Relaxed crystal structures

LaSCl (P21/c), relaxed in PBE:
{"group": "P2_1/c", "cell": {"a": 7.136, "b": 7.005, "c": 7.152, "beta": 101.76}, "sites": [["La", "4e", 0.3077, 0.0375, 0.2071], ["Cl", "4e", 0.0528, 0.3119, 0.355], ["S", "4e", 0.4509, 0.7531, 0.4888]]}

ErSCl (Pmmn), relaxed in PBE:
{"group": "Pmmn", "origin": 2, "cell": {"a": 3.952, "b": 5.329, "c": 8.624}, "sites": [["Er", "2b", 0.25, 0.75, 0.1333], ["S", "2a", 0.25, 0.25, 0.0844], ["Cl", "2a", 0.25, 0.25, 0.6624]]}

Lu4S3Cl6 (P1), relaxed in PBE:
{"group": "P1", "cell": {"a": 6.756, "b": 6.757, "c": 10.247, "alpha": 83.63, "beta": 104.41, "gamma": 120}, "sites": [["Lu", "1a", 0.0645, 0, 0.1935], ["Lu", "1a", 0.9263, -0.0097, 0.8409], ["Lu", "1a", 0.381, 0.6653, 0.1514], ["Lu", "1a", 0.6096, 0.3249, 0.8832], ["S", "1a", 0.3054, -0.0049, 0.0172], ["S", "1a", -0.0047, 0.3052, 0.0172], ["S", "1a", 0.6853, 0.6852, 0.0172], ["Cl", "1a", 0.1577, 0.6964, 0.3195], ["Cl", "1a", 0.4208, 0.3546, 0.3193], ["Cl", "1a", 0.7626, 0.9596, 0.3196], ["Cl", "1a", 0.5699, 0.031, 0.715], ["Cl", "1a", 0.2282, 0.2938, 0.7149], ["Cl", "1a", 0.8334, 0.6358, 0.7152]]}

TlLu2SCl5 (P-1), relaxed in PBE:
{"group": "P-1", "cell": {"a": 10.536, "b": 10.284, "c": 6.633, "alpha": 102.92, "beta": 91.43, "gamma": 121.21}, "sites": [["Tl", "2i", 0.2704, 0.7549, 0.5937], ["Lu", "2i", 0.0799, 0.2257, 0.0155], ["Lu", "2i", 0.219, 0.1302, 0.4874], ["S", "2i", 0.0496, 0.9665, 0.7402], ["Cl", "2i", 0.8182, 0.1237, 0.7883], ["Cl", "2i", 0.2334, 0.3726, 0.7488], ["Cl", "2i", 0.3334, 0.3034, 0.2294], ["Cl", "2i", 0.0607, 0.4453, 0.241], ["Cl", "2i", 0.4572, 0.1664, 0.6524]]}

TlLu2SCl5 (P2/c), no spin, relaxed in PBE:
{"group": "P2/c", "cell": {"a": 10.897, "b": 8.636, "c": 6.706, "beta": 113.74}, "sites": [["Tl", "2f", 0.5, 0.6499, 0.25], ["Lu", "4g", 0.1564, 0.133, 0.0359], ["S", "2e", 0, 0.0856, 0.25], ["Cl", "2e", 0, 0.6721, 0.25], ["Cl", "4g", 0.3061, 0.08, 0.815], ["Cl", "4g", 0.3068, 0.3519, 0.2456]]}

TlDy2SCl5 (C2/c), relaxed in PBE:
{"group": "C2/c", "cell": {"a": 11.907, "b": 12.472, "c": 6.807, "beta": 81.9}, "sites": [["Tl", "4e", 0, 0.449, 0.25], ["Dy", "8f", 0.1367, 0.1101, 0.9128], ["S", "4e", 0, 0.0333, 0.25], ["Cl", "4e", 0, 0.7502, 0.25], ["Cl", "8f", 0.2657, 0.038, 0.5513], ["Cl", "8f", 0.1624, 0.2649, 0.1918]]}

TlTm2SCl5 (P-1), relaxed in PBE:
{"group": "P-1", "cell": {"a": 10.959, "b": 8.434, "c": 6.629, "alpha": 82.75, "beta": 99.01, "gamma": 66.4}, "sites": [["Tl", "2i", 0.421, 0.3371, 0.7902], ["Tm", "2i", 0.0334, 0.2378, 0.9217], ["Tm", "2i", 0.1923, 0.919, 0.5003], ["S", "2i", 0.0468, 0.9304, 0.7862], ["Cl", "2i", 0.8054, 0.3691, 0.6223], ["Cl", "2i", 0.1783, 0.2098, 0.6172], ["Cl", "2i", 0.2794, 0.0278, 0.1809], ["Cl", "2i", 0.8657, 0.5152, 0.0673], ["Cl", "2i", 0.4356, 0.71, 0.7168]]}

TlLu2SCl5 (P-1), relaxed in PBE:
{"group": "P-1", "cell": {"a": 10.917, "b": 8.412, "c": 6.601, "alpha": 82.75, "beta": 98.91, "gamma": 66.45}, "sites": [["Tl", "2i", 0.4215, 0.3373, 0.7881], ["Lu", "2i", 0.0335, 0.2375, 0.9218], ["Lu", "2i", 0.191, 0.9201, 0.4987], ["S", "2i", 0.0475, 0.93, 0.7868], ["Cl", "2i", 0.8051, 0.3681, 0.6244], ["Cl", "2i", 0.1773, 0.2107, 0.6147], ["Cl", "2i", 0.2793, 0.0285, 0.1799], ["Cl", "2i", 0.8664, 0.5148, 0.0697], ["Cl", "2i", 0.4343, 0.7133, 0.7138]]}

Lu2SCl4 (P-1), relaxed in PBE:
{"group": "P-1", "cell": {"a": 7.237, "b": 8.427, "c": 6.709, "alpha": 84.74, "beta": 102.72, "gamma": 103.36}, "sites": [["Lu", "2i", 0.0406, 0.27, 0.9261], ["Lu", "2i", 0.2574, 0.1022, 0.4844], ["S", "2i", 0.0716, 0.9776, 0.7817], ["Cl", "2i", 0.6533, 0.1586, 0.637], ["Cl", "2i", 0.1913, 0.3644, 0.5939], ["Cl", "2i", 0.3671, 0.2739, 0.172], ["Cl", "2i", 0.8046, 0.3992, 0.0555]]}

TlLu2SCl5 (P-1), relaxed in PBE:
{"group": "P-1", "cell": {"a": 9.799, "b": 9.938, "c": 6.588, "alpha": 74.88, "beta": 88.26, "gamma": 103.86}, "sites": [["Tl", "2i", 0.2976, 0.5805, 0.129], ["Lu", "2i", 0.1886, 0.1271, 0.8714], ["Lu", "2i", 0.1426, 0.891, 0.4722], ["S", "2i", -0.0171, 0.9183, 0.7837], ["Cl", "2i", 1.0621, 0.3029, 0.6255], ["Cl", "2i", 0.333, 0.1011, 0.5517], ["Cl", "2i", 0.2978, -0.069, 0.1176], ["Cl", "2i", 0.3734, 0.3404, 0.9262], ["Cl", "2i", 0.2428, 0.6889, 0.6666]]}

Hg3S2Cl2 (I213), relaxed in PBE:
{"group": "I2_13", "cell": {"a": 9.203}, "sites": [["Hg", "12b", 0.3016, 0, 0.25], ["S", "8a", 0.2617, 0.2617, 0.2617], ["Cl", "8a", 0.0059, 0.0059, 0.0059]]}
